Relaxed structures: I4/mmm Pt2Si(101) on C2/m AlNbO4(001)

8 cells of Pt2Si(101) on 5 of AlNbO4(001), with [1-1-1] along [1-30]; the film is strained by +1.6% and −0.5% in the plane and −0.4% along its normal. The learned potential PET-MAD placed the film on the substrate, for up to three pairs of terminations. DFT then relaxed up to 6 Å on each side of the interface, with the rest of the substrate held and the rest of the film rigid, and the same atoms of each slab alone.

The interface (30 Al, 30 Nb, 120 O, 64 Pt and 32 Si atoms), relaxed in r2SCAN+rVV10:
276
Lattice="-5.6323 -6.0536 0 7.5097 -12.1071 0 0 0 44.8" pbc="T T F"
O 3.754 -16.119 7.29
O -1.879 -10.065 7.29
O 1.876 -10.065 7.29
O 5.631 -10.065 7.29
O -0.001 -4.011 7.29
O 1.877 -13.887 7.423
O 5.632 -13.887 7.423
O -3.755 -7.833 7.423
O 0 -7.833 7.423
O 3.755 -7.833 7.423
O 0 -12.332 7.546
O 3.755 -12.332 7.546
O -1.877 -6.278 7.546
O 1.878 -6.278 7.546
O 0 -0.225 7.546
Al 0.001 -14.32 7.67
Al 3.755 -14.32 7.67
Al -1.877 -8.267 7.67
Al 1.878 -8.267 7.67
Al 0.001 -2.213 7.67
Nb -1.878 -11.804 7.937
Nb 1.877 -11.804 7.937
Nb 5.632 -11.804 7.937
Nb -3.755 -5.75 7.937
Nb -0.001 -5.75 7.937
O -0.001 -14.422 9.46
O 3.754 -14.422 9.46
O -1.879 -8.369 9.46
O 1.876 -8.369 9.46
O -0.001 -2.315 9.46
O -1.879 -11.671 9.725
O 1.876 -11.671 9.725
O 5.631 -11.671 9.725
O -3.756 -5.618 9.725
O -0.001 -5.618 9.725
Nb -0.003 -14.278 11.243
Nb 3.752 -14.278 11.243
Nb -1.88 -8.224 11.243
Nb 1.875 -8.224 11.243
Nb -0.003 -2.171 11.243
O 1.876 -13.752 11.441
O 5.631 -13.752 11.441
O -3.756 -7.699 11.441
O -0.002 -7.699 11.441
O 3.753 -7.699 11.441
Al -1.878 -11.816 11.576
Al 1.877 -11.816 11.576
Al 5.632 -11.816 11.576
Al -3.755 -5.762 11.576
Al 0 -5.762 11.576
O 3.754 -16.046 11.831
O 0.001 -12.16 11.799
O 3.756 -12.16 11.799
O -1.879 -9.992 11.831
O 1.876 -9.992 11.831
O 5.631 -9.992 11.831
O -1.877 -6.106 11.799
O 1.878 -6.106 11.799
O -0.001 -3.939 11.831
O 0.001 -0.053 11.799
O 0 -14.112 13.525
O 3.755 -14.112 13.525
O -1.877 -8.058 13.525
O 1.877 -8.058 13.525
O 0 -2.005 13.525
O -1.877 -11.934 13.557
O 1.877 -11.934 13.557
O 5.632 -11.934 13.557
O -3.755 -5.881 13.557
O 0 -5.881 13.557
Al 0 -12.285 13.767
Al 3.755 -12.285 13.767
Al -1.877 -6.231 13.767
Al 1.877 -6.231 13.767
Al 0 -0.178 13.767
O 1.877 -16.403 13.935
O 0 -10.35 13.935
O 3.755 -10.35 13.935
O -1.877 -4.296 13.935
O 1.877 -4.296 13.935
Nb 3.755 -15.877 14.142
Nb -1.877 -9.824 14.142
Nb 1.877 -9.824 14.142
Nb 5.632 -9.824 14.142
Nb 0 -3.77 14.142
O 0 -12.439 15.593
O 3.755 -12.439 15.593
O -1.877 -6.386 15.593
O 1.877 -6.386 15.593
O 0 -0.332 15.593
O 3.755 -15.736 15.929
O -1.877 -9.683 15.929
O 1.877 -9.683 15.929
O 5.632 -9.683 15.929
O 0 -3.629 15.929
Nb 0 -12.298 17.381
Nb 3.755 -12.298 17.381
Nb -1.877 -6.245 17.381
Nb 1.877 -6.245 17.381
Nb 0 -0.191 17.381
O -1.877 -11.772 17.587
O 1.877 -11.772 17.587
O 5.632 -11.773 17.587
O -3.755 -5.719 17.587
O 0 -5.719 17.587
Al 3.755 -15.891 17.756
Al -1.877 -9.837 17.756
Al 1.877 -9.837 17.756
Al 5.632 -9.837 17.756
Al 0 -3.784 17.756
O 1.877 -16.241 17.966
O 0 -14.064 17.997
O 3.755 -14.064 17.997
O 0 -10.188 17.966
O 3.755 -10.188 17.966
O -1.877 -8.01 17.997
O 1.877 -8.01 17.997
O -1.877 -4.134 17.966
O 1.877 -4.134 17.966
O 0 -1.957 17.997
O 3.755 -16.014 19.725
O -0.001 -12.125 19.677
O 3.756 -12.127 19.684
O -1.878 -9.96 19.727
O 1.874 -9.958 19.724
O 5.631 -9.957 19.723
O -1.877 -6.076 19.683
O 1.875 -6.072 19.677
O 0.001 -3.909 19.727
O 0 -0.022 19.686
Al -0.001 -10.307 19.944
Al 3.755 -10.306 19.95
Al 1.877 -4.251 19.939
Al 1.877 -16.36 19.953
Al -1.879 -4.253 19.954
O 1.877 -14.422 20.08
O -3.751 -8.378 20.088
O -0.004 -8.377 20.09
O 3.751 -8.367 20.079
O -1.873 -2.325 20.089
Nb 0.001 -13.898 20.276
Nb 3.755 -13.901 20.283
Nb -1.879 -7.844 20.285
Nb 1.878 -7.845 20.271
Nb -0.001 -1.794 20.287
O 1.873 -16.496 21.789
O -0.001 -10.465 21.797
O 3.747 -10.435 21.788
O -1.875 -4.418 21.804
O 1.885 -4.412 21.794
O 3.767 -13.777 22.06
O -0.006 -13.733 22.053
O -1.879 -7.683 22.07
O 1.864 -7.676 22.052
O 0.019 -1.676 22.069
Nb 1.875 -16.368 23.584
Nb 0.012 -10.323 23.581
Nb 3.764 -10.322 23.582
Nb 1.882 -4.258 23.573
Nb -1.882 -4.25 23.593
Al 0.008 -13.892 23.85
Al 1.915 -7.841 23.836
O 3.76 -15.851 23.906
Al 3.735 -13.884 23.873
O -1.873 -9.794 23.893
O 1.872 -9.782 23.905
O 5.627 -9.785 23.908
Al -1.853 -7.824 23.867
O 0.017 -3.75 23.892
Al -0.008 -1.768 23.882
O 1.878 -14.284 24.031
O 3.758 -8.215 24.036
O 3.757 -12.077 24.147
O -3.737 -8.245 24.092
O 0.01 -8.232 24.067
O -1.867 -2.194 24.062
O 1.874 -18.13 24.162
O 0.037 -12.081 24.233
O 1.904 -6.035 24.238
O -1.863 -6.023 24.27
Pt 0.551 -12.783 26.593
Pt 2.229 -5.927 26.553
Pt -1.758 -5.172 26.585
Pt 1.031 -2.184 26.645
Pt 4.53 -13.56 26.687
Pt -0.6 -8.981 26.67
Pt 1.734 -16.554 26.772
Pt 3.373 -9.74 26.753
Si 3.997 -15.822 27.19
Si -0.013 -15.021 27.207
Si 6.819 -12.803 27.227
Si 2.801 -12.021 27.196
Si -1.173 -11.247 27.225
Si 0.487 -4.456 27.207
Si 1.646 -8.193 27.255
Si -2.317 -7.475 27.266
Pt 2.278 -14.263 28.112
Pt 5.101 -11.285 28.113
Pt 1.099 -10.518 28.113
Pt -2.867 -9.762 28.117
Pt 3.926 -7.43 28.114
Pt -0.038 -6.695 28.112
Pt -4.008 -5.984 28.11
Pt -1.212 -2.969 28.106
Pt 4.028 -15.813 29.69
Pt 0.032 -15.061 29.695
Pt 6.84 -12.804 29.702
Pt 2.845 -12.035 29.708
Pt -1.137 -11.276 29.727
Pt 1.68 -8.256 29.716
Pt -2.303 -7.504 29.721
Pt 0.514 -4.466 29.717
Si 2.285 -14.318 30.522
Si 5.099 -11.289 30.521
Si 1.109 -10.531 30.526
Si -2.88 -9.774 30.532
Si 3.928 -7.506 30.526
Si -0.06 -6.746 30.528
Si -4.052 -5.99 30.523
Si -1.237 -2.969 30.525
Pt 1.711 -16.595 31.324
Pt 4.527 -13.569 31.324
Pt 0.538 -12.812 31.324
Pt 3.354 -9.785 31.324
Pt -0.636 -9.028 31.324
Pt 2.18 -6.002 31.324
Pt -1.809 -5.245 31.324
Pt 1.007 -2.218 31.324
Pt 2.159 -14.367 32.965
Pt 4.975 -11.34 32.965
Pt 0.985 -10.584 32.965
Pt -3.004 -9.827 32.965
Pt 3.801 -7.557 32.965
Pt -0.188 -6.8 32.965
Pt -4.178 -6.043 32.965
Pt -1.362 -3.017 32.965
Si 1.586 -16.642 33.761
Si 4.402 -13.615 33.761
Si 0.413 -12.858 33.761
Si 3.229 -9.831 33.761
Si -0.761 -9.075 33.761
Si 2.055 -6.048 33.761
Si -1.934 -5.291 33.761
Si 0.882 -2.264 33.761
Pt 3.827 -15.896 34.589
Pt 6.643 -12.869 34.589
Pt 2.654 -12.112 34.589
Pt -1.336 -11.356 34.589
Pt 5.47 -9.086 34.589
Pt 1.48 -8.329 34.589
Pt -2.509 -7.572 34.589
Pt 0.307 -4.545 34.589
Pt 1.572 -16.67 36.158
Pt 4.389 -13.643 36.158
Pt 0.399 -12.886 36.158
Pt 3.215 -9.859 36.158
Pt -0.774 -9.103 36.158
Pt 2.042 -6.076 36.158
Pt -1.948 -5.319 36.158
Pt 0.868 -2.292 36.158
Si 3.879 -15.914 37.12
Si 6.695 -12.887 37.12
Si 2.706 -12.13 37.12
Si -1.284 -11.373 37.12
Si 5.522 -9.103 37.12
Si 1.532 -8.347 37.12
Si -2.457 -7.59 37.12
Si 0.359 -4.563 37.12
Pt 2.134 -14.402 37.571
Pt 4.951 -11.375 37.571
Pt 0.961 -10.619 37.571
Pt -3.029 -9.862 37.571
Pt 3.777 -7.592 37.571
Pt -0.212 -6.835 37.571
Pt -4.202 -6.079 37.571
Pt -1.386 -3.052 37.571

The strained slab of I4/mmm Pt2Si(101) alone (64 Pt and 32 Si atoms), relaxed in r2SCAN+rVV10:
96
Lattice="-5.6323 -6.0536 0 7.5097 -12.1071 0 0 0 24" pbc="T T F"
Pt 1.746 -16.545 6.572
Pt 4.562 -13.519 6.572
Pt 0.572 -12.762 6.572
Pt 3.389 -9.735 6.572
Pt -0.601 -8.978 6.572
Pt 2.215 -5.952 6.572
Pt -1.774 -5.195 6.572
Pt 1.042 -2.168 6.572
Si 3.994 -15.792 7.059
Si 0.005 -15.035 7.059
Si 6.811 -12.765 7.059
Si 2.821 -12.008 7.059
Si -1.169 -11.252 7.059
Si 1.648 -8.225 7.059
Si -2.342 -7.468 7.059
Si 0.474 -4.441 7.059
Pt 2.306 -14.281 7.977
Pt 5.122 -11.254 7.977
Pt 1.133 -10.497 7.977
Pt -2.857 -9.74 7.977
Pt 3.949 -7.47 7.977
Pt -0.041 -6.714 7.977
Pt -4.03 -5.957 7.977
Pt -1.214 -2.93 7.977
Pt 4.038 -15.811 9.561
Pt 0.049 -15.054 9.561
Pt 6.854 -12.784 9.561
Pt 2.865 -12.027 9.56
Pt -1.125 -11.271 9.561
Pt 1.692 -8.244 9.561
Pt -2.298 -7.487 9.56
Pt 0.518 -4.46 9.561
Si 2.296 -14.307 10.385
Si 5.112 -11.28 10.385
Si 1.123 -10.523 10.385
Si -2.867 -9.767 10.385
Si 3.939 -7.497 10.385
Si -0.051 -6.74 10.385
Si -4.04 -5.983 10.385
Si -1.224 -2.956 10.385
Pt 1.722 -16.586 11.18
Pt 4.538 -13.559 11.18
Pt 0.549 -12.802 11.18
Pt 3.365 -9.775 11.18
Pt -0.625 -9.019 11.18
Pt 2.192 -5.992 11.18
Pt -1.798 -5.235 11.18
Pt 1.018 -2.209 11.18
Pt 2.17 -14.357 12.822
Pt 4.986 -11.331 12.822
Pt 0.996 -10.574 12.822
Pt -2.993 -9.817 12.822
Pt 3.813 -7.547 12.822
Pt -0.177 -6.79 12.822
Pt -4.167 -6.034 12.822
Pt -1.35 -3.007 12.822
Si 1.597 -16.632 13.617
Si 4.413 -13.605 13.617
Si 0.424 -12.849 13.617
Si 3.24 -9.822 13.617
Si -0.75 -9.065 13.617
Si 2.066 -6.038 13.617
Si -1.923 -5.282 13.617
Si 0.893 -2.255 13.617
Pt 3.838 -15.886 14.445
Pt 6.654 -12.859 14.445
Pt 2.665 -12.103 14.445
Pt -1.325 -11.346 14.445
Pt 5.481 -9.076 14.445
Pt 1.492 -8.319 14.445
Pt -2.498 -7.563 14.445
Pt 0.318 -4.536 14.445
Pt 1.584 -16.66 16.015
Pt 4.4 -13.633 16.015
Pt 0.41 -12.877 16.015
Pt 3.226 -9.85 16.015
Pt -0.763 -9.093 16.015
Pt 2.053 -6.066 16.015
Pt -1.937 -5.31 16.015
Pt 0.879 -2.283 16.015
Si 3.89 -15.904 16.976
Si 6.706 -12.877 16.976
Si 2.717 -12.12 16.976
Si -1.273 -11.364 16.976
Si 5.533 -9.094 16.976
Si 1.543 -8.337 16.976
Si -2.446 -7.58 16.976
Si 0.37 -4.554 16.976
Pt 2.145 -14.393 17.428
Pt 4.962 -11.366 17.428
Pt 0.972 -10.609 17.428
Pt -3.017 -9.852 17.428
Pt 3.788 -7.582 17.428
Pt -0.201 -6.826 17.428
Pt -4.191 -6.069 17.428
Pt -1.375 -3.042 17.428
